Relaxed structures: Zn0.75Mg0.25Se/AlP on AlAs0.5625P0.4375(110)

Each layer is strained to the substrate's lattice, and an alloy is one quasirandom cell.

Bulk Zn0.75Mg0.25Se, strained in its (110) plane (4 Mg, 16 Se and 12 Zn atoms), relaxed in r2SCAN+rVV10:
32
Lattice="7.8871 0 0 0 11.154 0 0 0 8.2688" pbc="T T T"
Zn 7.872 0.054 1.047
Se 5.924 4.15 1.035
Se 1.963 4.161 1.029
Zn 3.953 5.575 1.044
Zn 7.879 5.58 1.046
Se 5.918 9.772 1.027
Zn 3.965 0.056 1.053
Se 1.976 9.837 1.108
Se 3.951 1.424 3.04
Se 0.001 6.979 3.031
Se 3.945 6.991 3.033
Se 7.875 1.37 3.097
Zn 1.955 2.794 3.067
Zn 5.929 2.805 3.071
Zn 1.966 8.404 3.06
Zn 5.924 8.406 3.055
Zn 7.87 0.015 5.145
Se 1.924 9.722 5.106
Mg 3.95 0.044 5.159
Se 5.917 4.048 5.166
Se 1.972 4.053 5.165
Mg 3.95 5.599 5.165
Mg 7.883 5.598 5.166
Se 5.957 9.674 5.162
Se -0.001 1.34 7.231
Se 3.944 1.399 7.303
Zn 1.955 2.788 7.261
Zn 5.933 2.788 7.262
Se 7.845 6.937 7.307
Se 3.984 6.951 7.303
Mg 1.961 8.441 7.289
Zn 5.923 8.402 7.267

Bulk AlP, strained in its (110) plane (AlP), relaxed in r2SCAN+rVV10:
{"group": "Imm2", "cell": {"a": 3.818, "b": 3.944, "c": 5.577}, "sites": [["Al", "2b", 0, 0.5, 0.2521], ["P", "2a", 0, 0, 0.4979]]}

A superlattice of the two layers (32 Al, 8 Mg, 32 P, 32 Se and 24 Zn atoms), relaxed in r2SCAN:
128
Lattice="7.8871 0 0 0 11.154 0 0 0 31.8102" pbc="T T T"
Zn 3.946 0.066 0.881
Zn 7.885 0.068 0.926
Zn 0.001 5.65 0.899
Zn 3.943 5.649 0.919
Se 1.967 4.146 1.049
Se 5.92 4.15 1.041
Se 1.972 9.73 1.011
Se 5.914 9.724 1.036
Se 3.947 1.326 2.98
Zn 5.927 2.715 3.044
Se 0 6.902 3.01
Se 3.944 6.919 3.027
Zn 1.964 8.328 3.02
Se 7.883 1.277 3.072
Zn 1.959 2.712 3.06
Zn 5.925 8.33 3.065
Se 5.915 3.962 5.139
Mg 3.953 5.513 5.14
Mg 7.877 5.513 5.133
Se 1.936 9.664 5.061
Mg 3.96 11.148 5.124
Zn 7.876 11.105 5.138
Se 1.971 3.979 5.151
Se 5.957 9.614 5.16
Se 0 1.276 7.223
Zn 5.929 2.719 7.248
Mg 1.963 8.362 7.231
Se 3.943 1.328 7.282
Zn 1.957 2.722 7.252
Se 3.982 6.871 7.276
Se 7.848 6.859 7.274
Zn 5.922 8.321 7.255
Se 1.963 4.095 9.289
Se 5.924 4.083 9.292
Zn 3.951 5.509 9.295
Zn 7.879 5.516 9.294
Se 1.972 9.748 9.336
Se 5.915 9.696 9.286
Zn 3.957 11.131 9.298
Zn 7.874 11.131 9.299
Se 3.948 1.349 11.291
Zn 1.954 2.726 11.329
Zn 5.928 2.732 11.329
Se 3.945 6.92 11.294
Se 7.886 6.908 11.292
Zn 1.964 8.335 11.307
Zn 5.923 8.34 11.324
Se 7.877 1.295 11.355
Se 1.97 3.977 13.431
Se 5.915 3.955 13.436
Mg 3.955 5.505 13.405
Mg 7.874 5.506 13.41
Se 5.956 9.607 13.433
Se 1.937 9.661 13.354
Mg 3.962 11.15 13.423
Zn 7.873 11.1 13.411
Se 0.001 1.316 15.493
Se 3.999 6.903 15.542
Se 3.943 1.366 15.58
Zn 1.957 2.845 15.627
Zn 5.932 2.841 15.644
Se 7.827 6.892 15.554
Mg 1.962 8.42 15.561
Zn 5.92 8.467 15.637
P 1.968 4.24 17.495
P 5.919 4.226 17.516
P 5.915 9.837 17.512
Al 0.001 0.002 17.564
Al 3.944 0.005 17.597
Al 3.951 5.548 17.565
Al 7.88 5.55 17.58
P 1.973 9.87 17.564
P 3.948 1.485 19.436
P 7.883 1.482 19.413
Al 1.971 2.843 19.411
Al 5.916 2.844 19.431
P 0.002 7.049 19.414
P 3.942 7.045 19.406
Al 1.972 8.426 19.423
Al 5.915 8.414 19.407
Al 0.001 0.048 21.321
Al 3.942 0.048 21.333
P 1.971 4.259 21.326
P 5.916 4.265 21.336
Al 0.002 5.633 21.329
Al 3.942 5.632 21.326
P 1.972 9.829 21.343
P 5.915 9.83 21.324
P 0 1.468 23.231
P 3.944 1.47 23.237
Al 1.971 2.841 23.236
Al 5.916 2.841 23.24
P 0.001 7.048 23.237
P 3.943 7.048 23.235
Al 1.972 8.418 23.248
Al 5.916 8.418 23.237
Al 0 0.053 25.144
Al 3.944 0.053 25.144
P 1.971 4.257 25.149
Al 0 5.628 25.143
Al 3.944 5.628 25.143
P 5.915 9.835 25.149
P 5.916 4.257 25.152
P 1.972 9.837 25.154
P 3.944 1.469 27.048
P 0 7.046 27.049
P 0 1.467 27.056
Al 1.971 2.839 27.059
Al 5.916 2.838 27.06
P 3.944 7.045 27.052
Al 1.972 8.417 27.059
Al 5.915 8.417 27.059
Al 0 0.053 28.971
Al 3.944 0.054 28.957
P 1.971 4.261 28.974
P 5.916 4.261 28.972
Al 0 5.628 28.958
Al 3.944 5.627 28.963
P 1.972 9.84 28.969
P 5.915 9.838 28.974
P 3.944 1.467 30.848
Al 1.97 2.781 30.828
Al 5.917 2.781 30.824
Al 1.972 8.351 30.811
Al 5.914 8.351 30.822
P 0 1.461 30.875
P 0 7.037 30.852
P 3.943 7.032 30.862
